Relaxed structures from a DFT study of acetic acid adsorbed on bare Ir(111)

They can include metastable forms and reference structures, such as a clean host or a free molecule. Learned potentials proposed many of the starting structures, and made any amorphous part.

A slab (C2H4Ir64O2), relaxed in r2SCAN+rVV10 with the first 32 atoms held:
72
Lattice="10.8437 0 0 -5.4218 9.3909 0 0 0 28" pbc="T T F"
Ir 0 1.565 5
Ir 2.711 1.565 5
Ir 5.422 1.565 5
Ir 8.133 1.565 5
Ir -1.355 3.913 5
Ir 1.355 3.913 5
Ir 4.066 3.913 5
Ir 6.777 3.913 5
Ir -2.711 6.261 5
Ir 0 6.261 5
Ir 2.711 6.261 5
Ir 5.422 6.261 5
Ir -4.066 8.608 5
Ir -1.355 8.608 5
Ir 1.355 8.608 5
Ir 4.066 8.608 5
Ir 1.355 0.783 7.213
Ir 4.066 0.783 7.213
Ir 6.777 0.783 7.213
Ir 9.488 0.783 7.213
Ir 0 3.13 7.213
Ir 2.711 3.13 7.213
Ir 5.422 3.13 7.213
Ir 8.133 3.13 7.213
Ir -1.355 5.478 7.213
Ir 1.355 5.478 7.213
Ir 4.066 5.478 7.213
Ir 6.777 5.478 7.213
Ir -2.711 7.826 7.213
Ir 0 7.826 7.213
Ir 2.711 7.826 7.213
Ir 5.422 7.826 7.213
Ir 8.138 0.007 9.415
Ir 1.359 2.344 9.387
Ir 4.072 2.345 9.389
Ir 6.791 2.341 9.414
Ir 9.483 2.339 9.423
Ir -2.707 4.689 9.389
Ir 0.006 4.689 9.386
Ir 2.715 4.691 9.389
Ir 5.428 4.691 9.39
Ir -4.06 7.041 9.391
Ir -1.35 7.039 9.391
Ir 1.362 7.039 9.386
Ir 4.072 7.042 9.389
Ir -5.421 9.389 9.389
Ir -2.706 9.387 9.39
Ir 0.008 9.389 9.39
Ir 0.032 1.555 11.564
Ir 2.716 1.563 11.562
Ir 5.404 1.558 11.557
Ir 8.14 1.562 11.645
Ir -1.347 3.935 11.561
Ir 1.364 3.913 11.563
Ir 4.07 3.911 11.563
Ir 6.773 3.933 11.561
Ir -2.704 6.259 11.563
Ir 0.006 6.258 11.563
Ir 2.715 6.258 11.563
Ir 5.425 6.258 11.563
Ir -4.061 8.606 11.565
Ir -1.351 8.604 11.562
Ir 1.346 8.591 11.554
Ir 4.085 8.586 11.561
H -0.886 2.601 13.599
O 7.905 1.431 13.769
O -1.11 2.484 14.571
C 8.607 1.841 14.703
H 7.225 1.111 16.138
C 8.187 1.612 16.113
H 8.944 1.006 16.614
H 8.138 2.569 16.633

A slab (C2H4Ir64O2), relaxed in r2SCAN+rVV10 with the first 32 atoms held:
72
Lattice="10.8437 0 0 -5.4218 9.3909 0 0 0 28" pbc="T T F"
Ir 0 1.565 5
Ir 2.711 1.565 5
Ir 5.422 1.565 5
Ir 8.133 1.565 5
Ir -1.355 3.913 5
Ir 1.355 3.913 5
Ir 4.066 3.913 5
Ir 6.777 3.913 5
Ir -2.711 6.261 5
Ir 0 6.261 5
Ir 2.711 6.261 5
Ir 5.422 6.261 5
Ir -4.066 8.608 5
Ir -1.355 8.608 5
Ir 1.355 8.608 5
Ir 4.066 8.608 5
Ir 1.355 0.783 7.213
Ir 4.066 0.783 7.213
Ir 6.777 0.783 7.213
Ir 9.488 0.783 7.213
Ir 0 3.13 7.213
Ir 2.711 3.13 7.213
Ir 5.422 3.13 7.213
Ir 8.133 3.13 7.213
Ir -1.355 5.478 7.213
Ir 1.355 5.478 7.213
Ir 4.066 5.478 7.213
Ir 6.777 5.478 7.213
Ir -2.711 7.826 7.213
Ir 0 7.826 7.213
Ir 2.711 7.826 7.213
Ir 5.422 7.826 7.213
Ir 1.357 2.347 9.392
Ir 4.071 2.344 9.39
Ir 6.786 2.346 9.391
Ir -1.351 2.354 9.413
Ir -2.695 4.687 9.416
Ir -0.005 4.687 9.418
Ir 2.715 4.692 9.388
Ir 5.429 4.692 9.389
Ir -4.061 7.039 9.386
Ir -1.349 7.036 9.394
Ir 1.362 7.039 9.383
Ir 4.072 7.038 9.389
Ir -5.417 9.388 9.389
Ir -2.704 9.387 9.392
Ir 0.005 9.386 9.392
Ir 2.717 9.386 9.388
Ir 0.019 1.542 11.556
Ir 8.123 1.546 11.554
Ir 2.717 1.562 11.565
Ir 5.426 1.561 11.564
Ir -1.348 3.908 11.645
Ir 1.383 3.907 11.561
Ir 4.071 3.91 11.561
Ir 6.76 3.905 11.561
Ir -2.719 6.279 11.563
Ir 0.016 6.275 11.562
Ir 2.715 6.258 11.562
Ir 5.426 6.258 11.562
Ir -4.064 8.604 11.561
Ir -1.35 8.61 11.566
Ir 1.362 8.604 11.563
Ir 4.07 8.604 11.562
H -1.336 6 13.605
O -1.378 3.64 13.769
O -1.369 5.749 14.576
C -1.402 4.452 14.705
C -1.5 3.968 16.109
H -1.296 2.903 16.151
H 8.328 4.158 16.465
H -0.817 4.527 16.746

A slab (C2H4Ir64O2), relaxed in r2SCAN+rVV10 with the first 32 atoms held:
72
Lattice="10.8437 0 0 -5.4218 9.3909 0 0 0 28" pbc="T T F"
Ir 0 1.565 5
Ir 2.711 1.565 5
Ir 5.422 1.565 5
Ir 8.133 1.565 5
Ir -1.355 3.913 5
Ir 1.355 3.913 5
Ir 4.066 3.913 5
Ir 6.777 3.913 5
Ir -2.711 6.261 5
Ir 0 6.261 5
Ir 2.711 6.261 5
Ir 5.422 6.261 5
Ir -4.066 8.608 5
Ir -1.355 8.608 5
Ir 1.355 8.608 5
Ir 4.066 8.608 5
Ir 1.355 0.783 7.213
Ir 4.066 0.783 7.213
Ir 6.777 0.783 7.213
Ir 9.488 0.783 7.213
Ir 0 3.13 7.213
Ir 2.711 3.13 7.213
Ir 5.422 3.13 7.213
Ir 8.133 3.13 7.213
Ir -1.355 5.478 7.213
Ir 1.355 5.478 7.213
Ir 4.066 5.478 7.213
Ir 6.777 5.478 7.213
Ir -2.711 7.826 7.213
Ir 0 7.826 7.213
Ir 2.711 7.826 7.213
Ir 5.422 7.826 7.213
Ir -1.349 2.347 9.39
Ir 1.361 2.344 9.389
Ir 4.072 2.342 9.391
Ir 6.784 2.344 9.387
Ir -2.703 4.694 9.386
Ir 0.004 4.695 9.387
Ir 2.717 4.694 9.39
Ir 5.428 4.693 9.391
Ir -4.058 7.043 9.389
Ir 1.358 7.043 9.389
Ir 4.071 7.039 9.391
Ir -1.35 7.052 9.422
Ir -5.416 9.388 9.39
Ir -2.698 9.382 9.414
Ir -0.004 9.382 9.415
Ir 2.715 9.387 9.39
Ir 0.003 1.563 11.563
Ir 2.708 1.585 11.556
Ir 5.433 1.582 11.554
Ir 8.137 1.563 11.563
Ir -1.351 3.906 11.563
Ir 1.36 3.91 11.562
Ir 4.072 3.911 11.562
Ir 6.782 3.909 11.563
Ir -2.726 6.243 11.561
Ir 0.025 6.238 11.565
Ir 2.715 6.257 11.565
Ir 5.426 6.256 11.564
Ir -4.086 8.602 11.561
Ir -1.349 8.604 11.645
Ir 1.383 8.603 11.561
Ir 4.07 8.607 11.563
H -1.328 6.514 13.6
O -1.38 8.876 13.768
O -1.368 6.766 14.571
C -1.403 8.063 14.702
H 3.971 0.235 16.137
C -1.486 8.542 16.11
H -2.418 8.183 16.548
H -0.667 8.113 16.688

A slab (C2H4Ir64O2), relaxed in r2SCAN+rVV10 with the first 32 atoms held:
72
Lattice="10.8437 0 0 -5.4218 9.3909 0 0 0 28" pbc="T T F"
Ir 0 1.565 5
Ir 2.711 1.565 5
Ir 5.422 1.565 5
Ir 8.133 1.565 5
Ir -1.355 3.913 5
Ir 1.355 3.913 5
Ir 4.066 3.913 5
Ir 6.777 3.913 5
Ir -2.711 6.261 5
Ir 0 6.261 5
Ir 2.711 6.261 5
Ir 5.422 6.261 5
Ir -4.066 8.608 5
Ir -1.355 8.608 5
Ir 1.355 8.608 5
Ir 4.066 8.608 5
Ir 1.355 0.783 7.213
Ir 4.066 0.783 7.213
Ir 6.777 0.783 7.213
Ir 9.488 0.783 7.213
Ir 0 3.13 7.213
Ir 2.711 3.13 7.213
Ir 5.422 3.13 7.213
Ir 8.133 3.13 7.213
Ir -1.355 5.478 7.213
Ir 1.355 5.478 7.213
Ir 4.066 5.478 7.213
Ir 6.777 5.478 7.213
Ir -2.711 7.826 7.213
Ir 0 7.826 7.213
Ir 2.711 7.826 7.213
Ir 5.422 7.826 7.213
Ir -1.35 2.346 9.39
Ir 1.361 2.346 9.392
Ir 4.071 2.344 9.391
Ir 6.784 2.343 9.387
Ir -2.705 4.703 9.414
Ir 0.001 4.693 9.389
Ir 2.715 4.691 9.39
Ir 5.43 4.694 9.39
Ir -4.052 7.036 9.414
Ir -1.36 7.035 9.422
Ir 1.359 7.04 9.387
Ir 4.072 7.04 9.389
Ir -5.416 9.387 9.39
Ir -2.707 9.384 9.389
Ir 0.006 9.385 9.386
Ir 2.715 9.386 9.389
Ir 0.003 1.563 11.563
Ir 2.717 1.564 11.564
Ir 5.428 1.563 11.563
Ir 8.137 1.562 11.563
Ir -1.337 3.891 11.56
Ir 1.361 3.911 11.565
Ir 4.071 3.909 11.562
Ir 6.768 3.895 11.554
Ir -2.703 6.257 11.645
Ir 0.032 6.251 11.564
Ir 2.716 6.259 11.562
Ir 5.404 6.253 11.557
Ir -4.07 8.628 11.561
Ir -1.347 8.631 11.56
Ir 1.364 8.609 11.563
Ir 4.07 8.607 11.563
H -0.896 7.318 13.596
O -2.94 6.128 13.767
O -1.119 7.198 14.568
C -2.241 6.549 14.701
H 7.291 5.702 16.137
C -2.673 6.337 16.11
H -2.899 7.307 16.555
H -1.857 5.896 16.682

A slab (Ir64), relaxed in r2SCAN+rVV10 with the first 32 atoms held:
64
Lattice="10.8437 0 0 -5.4218 9.3909 0 0 0 24" pbc="T T F"
Ir 0 1.565 5
Ir 2.711 1.565 5
Ir 5.422 1.565 5
Ir 8.133 1.565 5
Ir -1.355 3.913 5
Ir 1.355 3.913 5
Ir 4.066 3.913 5
Ir 6.777 3.913 5
Ir -2.711 6.261 5
Ir 0 6.261 5
Ir 2.711 6.261 5
Ir 5.422 6.261 5
Ir -4.066 8.608 5
Ir -1.355 8.608 5
Ir 1.355 8.608 5
Ir 4.066 8.608 5
Ir 1.355 0.783 7.213
Ir 4.066 0.783 7.213
Ir 6.777 0.783 7.213
Ir 9.488 0.783 7.213
Ir 0 3.13 7.213
Ir 2.711 3.13 7.213
Ir 5.422 3.13 7.213
Ir 8.133 3.13 7.213
Ir -1.355 5.478 7.213
Ir 1.355 5.478 7.213
Ir 4.066 5.478 7.213
Ir 6.777 5.478 7.213
Ir -2.711 7.826 7.213
Ir 0 7.826 7.213
Ir 2.711 7.826 7.213
Ir 5.422 7.826 7.213
Ir -1.35 2.345 9.394
Ir 1.361 2.345 9.393
Ir 4.072 2.345 9.393
Ir 6.783 2.345 9.393
Ir -2.705 4.692 9.393
Ir 0.006 4.692 9.393
Ir 2.716 4.692 9.393
Ir 5.427 4.692 9.393
Ir -4.061 7.04 9.393
Ir -1.35 7.04 9.393
Ir 1.361 7.04 9.393
Ir 4.072 7.04 9.393
Ir -5.416 9.388 9.393
Ir -2.705 9.388 9.393
Ir 0.005 9.388 9.393
Ir 2.716 9.388 9.393
Ir 0.005 1.562 11.564
Ir 2.716 1.562 11.564
Ir 5.427 1.562 11.564
Ir 8.138 1.562 11.565
Ir -1.351 3.91 11.564
Ir 1.361 3.91 11.564
Ir 4.071 3.91 11.564
Ir 6.783 3.91 11.564
Ir -2.706 6.258 11.564
Ir 0.005 6.258 11.564
Ir 2.716 6.258 11.564
Ir 5.427 6.258 11.564
Ir -4.061 8.605 11.564
Ir -1.35 8.605 11.564
Ir 1.36 8.605 11.564
Ir 4.072 8.605 11.564

A slab (C2H4Ir64O2), relaxed in rev-vdW-DF2 with the first 32 atoms held:
72
Lattice="10.9141 0 0 -5.4571 9.4519 0 0 0 28.182" pbc="T T F"
Ir 0 1.575 5.033
Ir 2.729 1.575 5.033
Ir 5.457 1.575 5.033
Ir 8.186 1.575 5.033
Ir -1.364 3.938 5.033
Ir 1.364 3.938 5.033
Ir 4.092 3.938 5.033
Ir 6.821 3.938 5.033
Ir -2.729 6.302 5.033
Ir 0 6.302 5.033
Ir 2.729 6.302 5.033
Ir 5.457 6.302 5.033
Ir -4.092 8.664 5.033
Ir -1.364 8.664 5.033
Ir 1.364 8.664 5.033
Ir 4.092 8.664 5.033
Ir 1.364 0.788 7.26
Ir 4.092 0.788 7.26
Ir 6.821 0.788 7.26
Ir 9.55 0.788 7.26
Ir 0 3.15 7.26
Ir 2.729 3.15 7.26
Ir 5.457 3.15 7.26
Ir 8.186 3.15 7.26
Ir -1.364 5.514 7.26
Ir 1.364 5.514 7.26
Ir 4.092 5.514 7.26
Ir 6.821 5.514 7.26
Ir -2.729 7.877 7.26
Ir 0 7.877 7.26
Ir 2.729 7.877 7.26
Ir 5.457 7.877 7.26
Ir 1.367 2.36 9.448
Ir 4.098 2.361 9.449
Ir -2.725 4.721 9.45
Ir 0.005 4.721 9.447
Ir 1.37 7.085 9.447
Ir 4.097 7.088 9.45
Ir -5.457 9.45 9.45
Ir 8.19 0.008 9.476
Ir 6.835 2.356 9.475
Ir 9.543 2.354 9.483
Ir 2.732 4.722 9.45
Ir 5.463 4.722 9.451
Ir -4.088 7.087 9.452
Ir -1.36 7.086 9.451
Ir -2.725 9.448 9.451
Ir 0.007 9.45 9.451
Ir 0.031 1.567 11.639
Ir 2.732 1.574 11.637
Ir 5.438 1.569 11.632
Ir 1.371 3.939 11.638
Ir 4.095 3.937 11.638
Ir -1.357 3.961 11.636
Ir 6.816 3.959 11.636
Ir -2.724 6.301 11.639
Ir 0.005 6.299 11.638
Ir 2.732 6.299 11.638
Ir 5.459 6.299 11.638
Ir 1.354 8.647 11.629
Ir 4.11 8.643 11.636
Ir -4.089 8.663 11.641
Ir -1.362 8.661 11.638
Ir 8.192 1.573 11.72
H -0.894 2.612 13.685
O 7.949 1.439 13.858
O -1.119 2.488 14.669
C 8.662 1.841 14.8
H 7.248 1.139 16.235
C 8.246 1.585 16.213
H 8.972 0.903 16.68
H 8.264 2.526 16.779

A slab (C2H4Ir64O2), relaxed in vdW-DF2 with the first 32 atoms held:
72
Lattice="11.2731 0 0 -5.6365 9.7628 0 0 0 29.1088" pbc="T T F"
Ir 0 1.627 5.198
Ir 2.818 1.627 5.198
Ir 5.637 1.627 5.198
Ir 8.455 1.627 5.198
Ir -1.409 4.068 5.198
Ir 1.409 4.068 5.198
Ir 4.227 4.068 5.198
Ir 7.045 4.068 5.198
Ir -2.818 6.509 5.198
Ir 0 6.509 5.198
Ir 2.818 6.509 5.198
Ir 5.637 6.509 5.198
Ir -4.227 8.949 5.198
Ir -1.409 8.949 5.198
Ir 1.409 8.949 5.198
Ir 4.227 8.949 5.198
Ir 1.409 0.814 7.499
Ir 4.227 0.814 7.499
Ir 7.045 0.814 7.499
Ir 9.864 0.814 7.499
Ir 0 3.254 7.499
Ir 2.818 3.254 7.499
Ir 5.637 3.254 7.499
Ir 8.455 3.254 7.499
Ir -1.409 5.695 7.499
Ir 1.409 5.695 7.499
Ir 4.227 5.695 7.499
Ir 7.045 5.695 7.499
Ir -2.818 8.136 7.499
Ir 0 8.136 7.499
Ir 2.818 8.136 7.499
Ir 5.637 8.136 7.499
Ir 5.641 0.001 9.757
Ir 8.456 0.011 9.785
Ir 11.27 0 9.756
Ir 1.408 2.44 9.753
Ir 4.229 2.44 9.754
Ir 7.055 2.436 9.782
Ir 9.852 2.433 9.796
Ir 0.002 4.878 9.752
Ir 2.818 4.879 9.756
Ir 5.639 4.88 9.756
Ir 8.455 4.877 9.755
Ir -4.225 7.323 9.758
Ir -1.409 7.321 9.757
Ir 1.412 7.32 9.752
Ir 4.229 7.322 9.755
Ir -2.818 9.761 9.757
Ir 0.034 1.621 12.02
Ir 2.82 1.627 12.019
Ir 5.61 1.621 12.012
Ir -1.401 4.095 12.018
Ir 1.414 4.07 12.02
Ir 4.229 4.067 12.019
Ir 7.037 4.094 12.017
Ir -2.814 6.508 12.021
Ir 0.003 6.507 12.02
Ir 2.82 6.508 12.02
Ir 5.637 6.507 12.02
Ir -4.225 8.949 12.023
Ir -1.408 8.947 12.02
Ir 1.395 8.929 12.01
Ir 4.245 8.925 12.017
Ir 8.462 1.626 12.1
H -0.993 2.688 14.269
O 8.2 1.494 14.368
O -1.239 2.558 15.227
C 8.877 1.899 15.329
H 7.546 1.048 16.767
C 8.426 1.683 16.751
H 8.192 2.651 17.2
H 9.233 1.236 17.332
